Relaxed structures: amorphous SiO2/HfO2 with an oxide layer of 50% In and 50% W

Each slab has the added oxide between SiO2 below and HfO2 above. Learned potentials melted, quenched and relaxed it. DFT then relaxed only its middle, for up to 12 steps.

A slab (Hf24In4O114Si24W4), relaxed in r2SCAN:
170
Lattice="10.5 0 0 0 10.5 0 0 0 30" pbc="T T F"
O 4.682 3.587 5.279
O 3.889 1.062 5.363
O 7.399 4.626 5.391
O 5.248 6.187 5.357
O 4.439 8.883 5.453
O 2.062 2.992 5.716
O 0.279 1.008 5.796
Si 5.783 4.693 5.774
Si 3.622 2.554 6.002
O 9.86 3.636 5.967
O 9.553 6.292 6.125
O 8.658 9.953 6.052
Si 5.192 7.603 6.151
Si 4.602 10.347 6.16
O 6.201 0.14 6.328
Si 0.587 2.57 6.288
Si 8.778 4.847 6.291
O 6.732 8.081 6.428
O 0.325 8.695 6.563
Si 10.162 10.208 6.593
Si 7.301 9.563 6.831
Si 10.303 7.266 7.217
O 5.727 4.439 7.367
O 4.367 7.405 7.522
O 3.867 2.398 7.622
O 4.069 10.345 7.706
O 8.222 4.952 7.838
O 1.017 6.368 7.833
O 0.714 2.523 7.903
O 10.142 0.188 8.147
O 7.586 9.566 8.433
Si 6.739 4.906 8.524
O 9.318 7.638 8.461
Si 4.22 1.172 8.648
Si 10.347 1.604 8.915
Si 4.479 6.776 8.995
O 3.241 5.716 9.146
O 5.983 6.193 9.132
O 8.948 2.365 9.21
Si 1.637 5.95 9.274
O 5.684 1.333 9.358
Si 8.499 8.647 9.418
O 6.85 3.897 9.745
O 3.185 1.006 9.873
O 0.965 4.645 10.012
O 4.305 7.887 10.137
O 0.545 1.353 10.322
O 1.319 7.212 10.252
Si 8.136 3.169 10.364
O 9.48 9.49 10.429
O 7.532 7.869 10.474
Si 6.151 1.177 10.93
O 9.068 4.299 11.064
O 6.521 10.14 11.177
O 7.451 2.059 11.326
Si 0.144 4.474 11.428
Si 3.461 0.75 11.459
Si 4.111 8.178 11.716
O 4.84 1.524 11.833
Si 6.958 8.709 11.752
O 3.604 9.693 11.808
Si 0.678 1.55 11.907
Si 1.326 7.176 11.875
Si 9.713 9.431 12.039
O 2.207 1.286 12.292
O 0.434 3.107 12.268
O 0.584 5.775 12.316
O 2.906 7.233 12.317
O 5.614 8.023 12.383
O 0.432 8.424 12.388
O 10.135 0.448 12.603
O 8.29 8.947 12.706
O 8.103 4.024 14.007
O 7.176 0.784 14.29
O 2.517 9.081 14.274
O 5.564 4.02 14.935
Hf 8.987 0.636 14.988
O 6.303 6.397 15.127
O 10.166 9.477 15.105
O 1.376 0.935 15.219
W 7.596 5.004 15.312
O 4.433 1.47 15.511
O 8.947 6.188 15.472
O 2.569 3.636 15.558
O 5.103 8.729 15.586
W 1.658 9.664 15.597
In 6.016 0.152 15.835
O 9.608 2.266 15.83
W 4.308 3.196 15.844
O 0.996 7.851 16.321
In 1.91 6.023 16.475
O 4.002 6.119 16.478
W 5.46 7.309 16.528
In 9.285 7.99 16.455
O 8.098 10.123 16.525
Hf 0.874 2.484 16.607
O 2.975 9.794 16.826
O 7.433 4.239 16.922
O 0.512 4.582 16.869
O 7.149 7.648 17.246
O 4.597 3.355 17.582
O 0.799 0.834 17.752
O 5.603 10.462 17.894
O 4.919 7.834 18.352
O 9.412 8.537 18.506
In 7.423 9.666 18.543
O 1.963 3.28 18.566
O 2.155 5.912 18.627
O 9.333 3.318 18.669
O 9.134 5.896 18.661
Hf 3.835 9.701 18.725
O 5.661 5.365 18.909
O 1.948 8.815 18.914
Hf 7.576 4.628 19.032
Hf 0.331 4.73 18.983
Hf 3.768 4.649 19.097
Hf 0.241 10.041 19.163
O 8.779 0.465 19.381
O 3.306 0.798 19.631
Hf 9.121 7.294 20.226
Hf 2.127 2.154 20.29
Hf 9.213 2.154 20.299
Hf 5.607 7.103 20.271
Hf 2.108 7.359 20.281
O 0.391 6.212 20.427
O 7.235 8.608 20.391
O 0.48 0.967 20.532
O 3.803 6.149 20.515
O 7.443 6.105 20.505
O 7.548 3.35 20.575
O 3.976 8.684 20.606
O 0.385 3.514 20.7
O 3.662 3.497 20.659
O 0.25 8.691 20.767
O 2.105 2.291 22.361
O 5.604 2.29 22.36
O 9.099 2.292 22.363
O 2.115 7.541 22.357
O 5.616 7.54 22.362
O 9.11 7.543 22.358
O 2.109 4.819 22.555
O 5.611 4.82 22.557
O 9.11 4.82 22.556
O 2.108 10.07 22.551
O 5.609 10.069 22.558
O 9.108 10.073 22.554
Hf 0.358 3.706 22.843
Hf 3.859 3.707 22.842
Hf 7.358 3.705 22.845
Hf 0.358 8.958 22.837
Hf 3.858 8.956 22.841
Hf 7.359 8.956 22.844
Hf 2.105 1.042 23.944
Hf 5.605 1.044 23.946
Hf 9.105 1.042 23.948
Hf 2.112 6.294 23.943
Hf 5.613 6.293 23.947
Hf 9.112 6.293 23.944
O 0.351 2.338 24.317
O 3.854 2.341 24.318
O 7.348 2.338 24.321
O 0.361 7.589 24.31
O 3.863 7.592 24.318
O 7.364 7.589 24.32
O 0.362 5.147 24.371
O 3.86 5.15 24.366
O 7.363 5.146 24.372
O 0.357 10.395 24.368
O 3.853 10.398 24.366
O 7.357 10.396 24.372

A slab (Hf24In4O114Si24W4), relaxed in r2SCAN:
170
Lattice="10.5 0 0 0 10.5 0 0 0 30" pbc="T T F"
O 6.951 3.549 5.282
O 6.337 0.711 5.352
O 8.089 6.135 5.608
O 4.456 2.57 5.653
O 9.718 8.455 5.665
Si 6.037 2.273 5.793
O 7.079 8.586 5.834
O 1.895 8.942 5.816
O 0.237 0.528 5.959
Si 8.378 7.651 6.2
O 2.039 2.406 6.289
Si 7.242 4.876 6.254
O 3.613 6.975 6.343
Si 0.393 9.435 6.258
O 4.548 9.423 6.323
Si 6.135 9.835 6.273
O 5.799 5.492 6.648
Si 3.227 8.515 6.671
O 9.952 2.892 6.78
Si 0.662 1.818 6.865
Si 3.451 2.865 6.908
O 3.433 4.455 7.19
Si 4.321 5.8 7.214
O 6.229 2.314 7.391
O 8.01 4.345 7.599
O 8.595 7.397 7.787
O 6.647 10.227 7.771
O 0.296 9.447 7.871
Si 8.977 3.139 8.063
O 2.76 8.645 8.245
O 3.767 2.085 8.325
Si 6.831 1.205 8.392
O 0.946 1.65 8.476
O 8.358 1.677 8.494
O 4.397 6.359 8.71
Si 1.286 8.733 8.932
O 0.512 7.299 9.109
Si 9.359 7.287 9.213
O 9.903 3.576 9.302
O 5.974 1.308 9.736
Si 4.397 1.676 9.769
Si 0.677 2.671 9.755
O 1.95 3.733 9.894
O 9.1 5.962 10.13
O 8.798 8.539 10.096
Si 4.146 6.685 10.242
O 1.17 9.649 10.236
O 3.666 0.489 10.558
O 2.768 7.432 10.705
O 5.421 7.551 10.705
O 4.321 2.949 10.778
Si 3.046 3.94 11.044
O 3.911 5.308 11.064
O 0.446 2.063 11.212
O 0.814 5.849 11.737
Si 9.643 5.877 11.672
Si 8.672 8.694 11.715
Si 0.828 9.746 11.806
Si 1.909 7.012 12.04
Si 5.672 8.307 12.121
O 7.126 9.014 12.127
O 9.72 9.901 12.101
Si 3.596 0.204 12.183
O 9.054 7.234 12.351
O 4.439 9.307 12.4
O 1.982 0.168 12.461
O 6.616 4.018 12.518
O 9.295 4.554 12.521
O 1.069 8.283 12.466
O 2.587 3.638 12.577
In 0.455 3.165 12.981
O 4.29 1.257 13.157
In 4.816 3.169 13.21
O 5.582 7.073 13.213
O 2.893 6.612 13.283
O 9.072 2.387 13.784
W 7.758 3.587 13.893
Si 4.33 6.524 14.048
O 2.529 9.115 14.393
O 4.366 4.935 14.547
O 8.847 8.618 14.59
O 1.179 1.832 14.655
O 6.468 2.688 14.721
O 0.754 4.658 14.895
O 8.131 4.853 15.155
O 4.236 7.463 15.386
In 2.618 4.635 15.715
O 0.753 7.963 15.868
W 2.614 8.339 15.879
W 9.529 8.682 16.123
W 0.824 1.589 16.343
In 9.824 5.003 16.311
O 0.046 10.415 16.29
O 10.009 2.703 16.604
O 2.354 2.804 16.808
O 2.486 6.415 16.808
O 2.794 9.838 16.871
O 9.024 7.023 17.044
O 8.242 9.599 17.03
O 9.109 4.628 18.354
O 1.21 1.198 18.462
O 6.511 1.332 18.647
O 1.302 4.705 18.627
O 3.832 4.67 18.572
O 6.621 4.717 18.615
O 3.897 8.166 18.621
O 3.727 1.201 18.743
O 8.998 1.308 18.709
Hf 7.805 6.386 18.749
O 1.343 8.209 18.672
O 6.836 8.191 18.723
Hf 2.676 2.974 18.908
Hf 2.688 6.428 18.857
Hf 2.734 9.903 18.943
Hf 7.733 10.181 18.853
Hf 7.87 2.983 19.001
O 9.38 6.597 19.992
O 9.379 9.737 19.982
Hf 10.483 1.219 20.093
Hf 5.228 4.717 20.14
Hf 10.498 4.745 20.088
Hf 5.308 8.169 20.137
Hf 5.173 1.222 20.185
Hf 0.143 8.202 20.217
O 4.121 2.995 20.434
O 9.351 3.057 20.396
O 4.146 6.437 20.384
O 4.152 9.898 20.421
O 1.365 2.897 20.538
O 6.661 2.991 20.621
O 1.389 6.422 20.606
O 6.688 6.413 20.577
O 1.378 10.028 20.589
O 6.634 10.007 20.608
O 0.25 1.213 22.265
O 5.499 1.213 22.272
O 0.25 4.714 22.266
O 5.499 4.713 22.272
O 0.251 8.212 22.267
O 5.5 8.212 22.271
O 2.777 1.208 22.467
O 8.025 1.208 22.467
O 2.777 4.708 22.465
O 8.026 4.709 22.466
O 2.779 8.208 22.463
O 8.028 8.207 22.467
Hf 1.665 6.458 22.749
Hf 1.665 2.958 22.75
Hf 6.913 2.958 22.756
Hf 6.914 6.458 22.756
Hf 1.665 9.958 22.751
Hf 6.915 9.957 22.756
Hf 4.25 1.207 23.856
Hf 9.502 1.208 23.851
Hf 4.249 4.707 23.856
Hf 9.501 4.708 23.852
Hf 4.25 8.207 23.855
Hf 9.502 8.206 23.853
O 0.297 2.959 24.222
O 5.546 2.96 24.23
O 0.298 6.461 24.224
O 5.545 6.461 24.23
O 0.297 9.962 24.223
O 5.546 9.96 24.228
O 3.105 2.959 24.278
O 8.357 2.958 24.278
O 3.104 6.458 24.277
O 8.357 6.457 24.28
O 3.105 9.958 24.278
O 8.357 9.958 24.279

A slab (Hf24In4O114Si24W4), relaxed in r2SCAN:
170
Lattice="10.5 0 0 0 10.5 0 0 0 30" pbc="T T F"
O 7.549 8.555 5.244
O 9.002 6.321 5.425
O 10.416 8.448 5.381
O 5.518 10.246 5.588
O 6.22 2.295 5.776
Si 8.935 7.883 5.785
O 3.552 1.296 5.885
O 8.865 1.651 5.969
O 2.024 6.709 6.038
O 2.268 9.375 5.997
O 0.997 1.225 6.114
O 8.237 4.099 6.235
O 0.493 4.634 6.184
Si 5.123 1.172 6.266
Si 1.264 8.144 6.284
Si 6.49 9.203 6.323
Si 2.34 0.419 6.52
Si 7.66 2.62 6.487
Si 9.44 5.14 6.453
Si 10.136 1.412 6.939
Si 1.809 5.321 6.904
O 3.163 4.462 7.206
O 5.609 8.139 7.178
O 8.773 8.165 7.394
O 7.305 10.165 7.371
O 9.89 0.076 7.817
O 0.75 8.021 7.833
O 5.156 1.197 7.904
O 9.471 5.821 7.931
O 10.246 2.674 7.967
O 2.434 0.303 8.129
O 7.465 2.416 8.092
Si 8.641 9.618 8.096
O 1.423 5.681 8.457
O 5.323 3.706 8.604
Si 4.047 4.688 8.598
O 4.529 6.225 8.61
Si 0.167 6.698 8.63
Si 5.025 7.752 8.654
Si 6.013 2.256 8.801
O 3.753 8.69 9.071
Si 2.875 10.003 9.508
Si 10.386 2.788 9.575
O 6.288 7.769 9.639
O 8.481 9.384 9.664
O 3.304 4.443 9.989
O 10.211 7.079 10.099
O 1.427 2.646 10.172
O 9.839 4.205 10.169
O 9.487 1.66 10.304
O 6.231 1.97 10.349
O 3.902 0.324 10.467
Si 7.272 8.694 10.499
O 1.593 9.705 10.531
Si 2.34 3.718 11.015
O 6.407 9.92 11.013
Si 9.543 7.25 11.561
O 8.014 7.752 11.571
Si 4.92 10.205 11.595
Si 10.238 4.477 11.739
O 1.334 4.766 11.747
Si 9.398 1.643 11.931
Si 6.348 1.978 11.966
Si 0.891 9.682 12.021
O 4.439 8.794 12.136
O 3.277 3.197 12.243
O 9.534 5.806 12.303
O 10.492 8.333 12.278
O 10.384 0.429 12.358
O 7.855 1.555 12.399
O 9.927 3.085 12.519
O 5.876 3.439 12.475
O 5.256 0.94 12.602
O 4.171 5.834 13.052
O 1.917 9.542 13.287
W 4.383 4.15 13.468
In 3.534 7.915 13.612
O 7.318 9.285 14.124
O 5.824 4.255 14.779
O 3.306 3.875 14.856
O 7.078 6.534 14.853
In 0.906 8.915 15.075
O 2.363 7.421 15.158
W 6.735 8.229 15.332
O 4.904 8.357 15.355
O 8.817 4.553 15.588
O 9.654 7.887 15.78
W 7.106 4.665 16.017
O 0.153 0.035 16.175
O 2.451 9.649 16.611
O 1.829 2.414 16.68
Hf 2.596 4.454 16.849
O 4.001 5.871 16.849
O 1.202 5.782 16.903
In 9.642 6.117 16.932
Hf 3.442 7.78 17.028
O 7.195 8.836 16.986
O 6.849 3.289 17.124
O 7.126 5.959 17.296
In 9.357 9.337 17.303
W 1.649 0.773 17.399
O 3.088 0.801 18.426
O 8.383 0.015 18.6
O 9.942 4.809 18.629
O 10.016 7.635 18.584
O 4.906 7.988 18.594
O 0.423 0.779 18.692
O 2.345 7.616 18.674
O 2.273 4.422 18.809
O 4.919 4.282 18.866
O 5.636 0.863 19.037
Hf 6.048 6.091 19.128
Hf 6.336 2.771 19.203
Hf 1.112 6.079 19.215
Hf 6.601 9.538 19.301
O 7.38 7.566 19.578
O 7.318 4.701 19.825
O 8.122 2.338 19.933
Hf 9.432 0.754 20.314
Hf 3.841 0.792 20.387
Hf 9.186 4.121 20.354
Hf 3.604 7.946 20.433
Hf 3.575 4.201 20.461
Hf 9.145 8.02 20.487
O 2.761 2.445 20.598
O 2.72 9.66 20.574
O 2.485 6.09 20.715
O 10.2 6.113 20.831
O 5.075 6.192 20.84
O 5.224 9.465 20.835
O 10.437 9.515 20.844
O 7.916 9.725 20.812
O 10.383 2.563 20.889
O 5.263 2.675 20.897
O 4.005 0.829 22.529
O 9.255 0.828 22.521
O 4 4.333 22.532
O 9.252 4.336 22.522
O 4.001 7.83 22.531
O 9.252 7.829 22.521
O 1.282 0.825 22.72
O 6.53 0.827 22.722
O 1.28 4.324 22.723
O 6.527 4.329 22.726
O 1.28 7.824 22.725
O 6.529 7.827 22.727
Hf 0.17 2.574 23.005
Hf 5.417 2.577 23.015
Hf 0.166 6.075 23.008
Hf 5.415 6.078 23.017
Hf 0.169 9.573 23.006
Hf 5.418 9.578 23.015
Hf 2.752 0.824 24.113
Hf 8.006 0.826 24.107
Hf 2.75 4.323 24.116
Hf 8.005 4.328 24.109
Hf 2.752 7.823 24.116
Hf 8.006 7.826 24.11
O 1.605 2.572 24.537
O 4.048 2.577 24.487
O 6.86 2.577 24.536
O 9.3 2.58 24.475
O 1.604 6.072 24.538
O 4.045 6.078 24.49
O 6.858 6.077 24.54
O 9.298 6.08 24.482
O 1.605 9.576 24.537
O 4.047 9.576 24.486
O 6.859 9.579 24.538
O 9.3 9.576 24.477

A slab (Hf24In4O114Si24W4), relaxed in r2SCAN:
170
Lattice="10.5 0 0 0 10.5 0 0 0 30" pbc="T T F"
O 5.884 4.93 5.324
O 6.747 2.186 5.41
O 7.482 9.965 5.476
O 4.007 6.961 5.609
O 6.456 7.503 5.622
O 4.28 2.982 5.773
O 2.08 8.963 5.817
O 2.395 1.121 5.892
O 1.597 6.34 5.946
Si 5.82 3.424 5.98
O 1.711 3.65 5.976
Si 5.43 6.338 6.052
Si 7.099 0.85 6.277
Si 2.645 7.499 6.298
O 8.898 7.745 6.335
Si 7.484 8.54 6.288
Si 2.865 2.581 6.413
O 9.919 5.189 6.396
Si 1.023 4.974 6.588
Si 1.762 10.338 6.647
O 0.201 0.15 6.976
O 5.765 0.5 7.176
Si 9.241 6.435 7.225
O 8.332 1.097 7.297
O 6.34 3.605 7.521
O 5.428 6.012 7.667
O 7.07 8.876 7.836
O 7.943 5.783 7.917
O 2.886 7.628 7.903
O 3.097 2.569 8.013
Si 9.657 0.679 8.107
O 2.472 10.2 8.091
O 1.308 4.886 8.19
Si 6.574 5.019 8.304
O 10.321 6.966 8.346
Si 6.027 9.979 8.427
Si 3.154 8.936 8.825
O 10.076 2.051 8.901
O 4.735 9.194 8.955
Si 0.595 5.872 9.276
O 9.596 10.183 9.364
O 6.746 0.27 9.624
Si 3.039 2.52 9.62
O 6.469 5.105 9.909
O 9.906 5.106 10.075
O 3.27 1.008 10.175
Si 10.005 0.988 10.304
O 4.257 3.359 10.267
O 2.527 8.994 10.332
O 1.674 2.983 10.386
O 1.627 6.465 10.395
Si 2.356 10.456 11.001
O 0.832 0.513 11.086
Si 7.156 0.834 11.075
O 6.473 2.287 11.205
O 8.751 1.21 11.269
Si 6.523 5.545 11.48
Si 5.152 3.087 11.593
Si 9.586 5.032 11.661
Si 1.331 3.335 11.947
O 5.933 6.973 11.945
O 8.048 5.291 11.98
Si 1.585 6.174 12.013
O 10.233 3.588 12.115
O 2.175 4.674 12.205
O 6.706 10.273 12.171
O 5.571 4.486 12.258
O 10.494 6.177 12.387
O 3.003 10.464 12.497
O 4.386 2.272 12.752
O 1.796 2.236 13.035
O 2.399 7.001 13.141
Si 3.158 1.409 13.256
In 4.817 7.135 13.634
In 7.447 9.963 13.975
O 1.131 9.945 14.462
O 9.079 9.178 14.725
O 3.436 0.964 14.806
O 6.517 1.21 14.798
O 3.987 5.683 14.828
O 6.152 8.419 14.784
O 1.269 4.913 14.901
O 3.407 8.315 14.961
W 2.108 6.353 15.182
O 6.045 4.132 15.321
W 2.578 9.88 15.322
O 0.756 7.469 15.727
W 6.256 2.513 15.998
Hf 9.463 8.296 16.39
O 8.059 7.012 16.697
W 6.135 8.545 16.684
Hf 4.726 5.04 16.795
O 7.609 9.677 16.837
O 7.729 2.741 16.949
O 2.754 6.108 16.906
O 5.377 6.859 16.854
O 4.87 9.719 16.873
O 4.777 2.689 17.003
O 2.064 9.996 17.002
O 6.293 4.774 18.443
O 9.41 8.702 18.406
O 3.801 4.702 18.613
O 9.206 1.163 18.743
O 8.972 4.537 18.74
In 7.797 6.304 18.698
O 6.592 8.28 18.696
O 6.618 1.14 18.806
O 1.231 4.717 18.821
O 1.313 8.04 18.795
O 1.658 1.16 18.902
O 3.791 8.062 18.854
Hf 2.505 9.71 19.002
Hf 8 2.824 19.067
In 2.481 3.039 19.073
Hf 2.534 6.387 19.127
Hf 7.957 10.027 19.074
O 4.123 10.158 20.113
O 4.195 2.778 20.204
Hf 5.233 4.669 20.234
O 9.286 6.55 20.223
Hf 0.077 1.189 20.298
Hf 10.36 4.705 20.284
Hf 5.235 8.09 20.283
Hf 10.408 8.195 20.271
Hf 5.365 1.181 20.351
O 9.365 2.865 20.574
O 4.03 6.309 20.564
O 6.533 6.404 20.637
O 9.31 9.933 20.611
O 6.662 3.014 20.701
O 1.368 9.85 20.71
O 1.309 2.942 20.814
O 1.285 6.412 20.782
O 6.614 9.866 20.752
O 0.196 1.172 22.408
O 5.448 1.169 22.41
O 0.193 4.66 22.418
O 5.444 4.659 22.412
O 0.195 8.158 22.407
O 5.446 8.16 22.405
O 2.721 1.162 22.599
O 7.971 1.166 22.606
O 2.717 4.658 22.612
O 7.968 4.663 22.615
O 2.717 8.156 22.596
O 7.968 8.164 22.603
Hf 1.601 2.909 22.898
Hf 6.853 2.913 22.9
Hf 1.601 6.407 22.897
Hf 6.853 6.412 22.894
Hf 1.605 9.91 22.885
Hf 6.856 9.914 22.893
Hf 4.187 1.159 23.989
Hf 9.44 1.163 23.993
Hf 4.188 4.657 23.995
Hf 9.437 4.662 24.001
Hf 4.186 8.157 23.984
Hf 9.437 8.162 23.99
O 0.229 2.909 24.372
O 3.037 2.905 24.424
O 5.477 2.911 24.369
O 8.289 2.912 24.428
O 0.227 6.414 24.369
O 3.038 6.412 24.421
O 5.477 6.411 24.361
O 8.287 6.417 24.423
O 0.229 9.914 24.352
O 3.038 9.907 24.41
O 5.476 9.91 24.357
O 8.29 9.913 24.421

A slab (Hf24In4O114Si24W4), relaxed in r2SCAN:
170
Lattice="10.5 0 0 0 10.5 0 0 0 30" pbc="T T F"
O 0.84 8.941 5.213
O 9.098 7.178 5.456
O 5.346 7.885 5.532
O 3.725 9.862 5.476
O 8.989 4.465 5.718
O 6.382 10.398 5.667
O 1.665 0.791 5.78
O 8.192 1.866 5.873
O 2.261 3.598 5.945
O 4.191 5.452 5.909
O 6.791 5.821 5.933
Si 2.143 9.735 5.918
Si 9.937 8.491 5.992
Si 5.168 9.394 6.1
O 8.937 9.77 6.082
Si 8.383 5.905 6.202
Si 5.375 6.476 6.331
Si 7.77 0.373 6.381
Si 1.586 2.216 6.542
Si 9.028 3.075 6.57
O 0.037 2.566 6.748
Si 2.922 4.879 6.736
O 1.899 6.135 6.975
O 2.336 8.826 7.279
O 10.449 7.977 7.447
O 5.347 9.317 7.729
O 8.534 5.994 7.828
Si 1.474 7.513 7.755
O 2.355 1.893 7.929
O 5.153 6.781 7.928
O 7.542 0.557 7.977
O 8.458 3.424 8.068
O 3.437 4.273 8.167
Si 5.214 8.133 8.843
Si 8.52 4.809 8.938
Si 2.932 2.97 8.982
O 10.062 0.863 9.055
Si 8.578 1.18 9.068
O 1.543 7.326 9.342
O 9.845 4.791 9.83
O 7.138 4.87 9.798
O 3.934 8.374 9.75
O 1.706 3.547 9.89
O 6.486 8.09 9.865
O 3.997 2.253 9.964
O 7.766 1.842 10.261
Si 0.628 4.357 10.741
Si 1.262 7.351 10.919
Si 6.516 4.858 11.321
O 1.196 5.782 11.332
O 10.366 8.067 11.309
Si 3.794 8.867 11.283
O 3.692 10.469 11.304
Si 4.234 1.487 11.368
Si 6.559 7.885 11.483
O 4.971 4.494 11.643
O 5.779 1.536 11.815
Si 7.309 2.116 11.792
O 2.445 8.111 11.762
O 6.762 6.347 11.885
O 0.185 3.549 12.065
O 7.389 3.719 12.1
O 5.147 8.435 12.09
O 7.857 8.652 12.102
O 3.405 2.154 12.617
Si 9.351 8.067 12.581
O 8.218 1.418 12.869
O 9.229 6.614 13.215
In 4.108 4.308 13.48
In 10.336 4.949 13.508
O 2.494 5.667 13.631
O 9.738 9.194 13.677
O 1.71 0.55 14.118
Si 3.008 1.466 14.126
In 8.101 10.416 14.121
O 4.263 0.626 14.684
O 2.943 3.005 14.804
O 3.869 8.239 14.896
W 2.774 6.79 15.022
O 1.278 7.725 14.967
O 4.784 5.608 15.05
O 6.707 9.443 15.121
In 0.585 9.76 15.234
O 0.165 4.838 15.493
O 9.409 0.576 15.619
Hf 5.015 9.671 15.866
O 7.659 5.67 16.291
O 0.879 2.037 16.355
O 8.916 3.139 16.434
Hf 1.897 3.714 16.518
O 2.65 5.813 16.527
Si 9.797 1.777 16.656
Hf 5.73 5.779 16.834
W 9.235 4.986 16.979
O 5.129 7.959 17.17
O 0.404 8.994 17.212
O 5.072 0.771 17.282
O 5.644 3.842 17.267
O 9.986 6.645 17.424
O 3.341 3.047 17.685
O 0.482 4.258 17.817
O 9.656 1.248 18.164
W 5.021 2.314 18.192
O 8.688 4.707 18.654
W 0.261 7.919 18.663
O 5.664 6.111 18.935
O 6.635 2.275 19.081
O 2.068 7.586 19.065
Hf 5.11 8.259 19.194
O 6.695 9.338 19.221
O 1.32 2.579 19.582
O 0.854 9.688 19.616
O 3.867 9.705 19.63
Hf 10.445 4.175 19.744
O 9.278 8.281 19.661
O 4.205 2.031 19.84
O 0.363 6.109 19.817
Hf 0.017 0.983 19.906
O 9.335 2.8 20.59
O 3.729 4.614 20.751
Hf 2.214 6.157 20.815
O 3.969 7.248 20.779
Hf 7.73 9.278 20.849
O 8.925 0.395 20.875
Hf 7.465 2.215 20.931
Hf 5.485 5.728 20.879
Hf 2.413 9.367 20.855
Hf 2.736 2.738 20.975
O 6.493 7.584 21.314
O 1.685 0.773 21.385
O 6.486 4.044 21.395
O 1.289 4.277 21.418
O 6.515 0.527 21.472
O 1.352 7.771 21.564
O 2.561 2.401 23.086
O 7.81 2.412 23.078
O 2.563 5.907 23.085
O 7.813 5.898 23.078
O 2.559 9.403 23.086
O 7.807 9.399 23.077
O 0.035 2.405 23.272
O 5.283 2.405 23.273
O 0.038 5.906 23.277
O 5.286 5.903 23.27
O 0.033 9.405 23.272
O 5.282 9.405 23.273
Hf 1.153 0.654 23.568
Hf 6.399 0.655 23.561
Hf 1.155 4.154 23.568
Hf 6.406 4.154 23.563
Hf 1.155 7.655 23.57
Hf 6.402 7.654 23.56
Hf 3.821 2.402 24.668
Hf 9.068 2.404 24.662
Hf 3.823 5.902 24.666
Hf 9.067 5.902 24.664
Hf 3.817 9.402 24.669
Hf 9.066 9.402 24.661
O 2.526 0.653 25.04
O 7.776 0.655 25.026
O 2.532 4.156 25.038
O 7.779 4.156 25.039
O 2.529 7.656 25.041
O 7.777 7.651 25.03
O 4.969 0.654 25.093
O 10.216 0.654 25.09
O 4.973 4.153 25.091
O 10.22 4.152 25.092
O 4.972 7.653 25.089
O 10.218 7.655 25.093
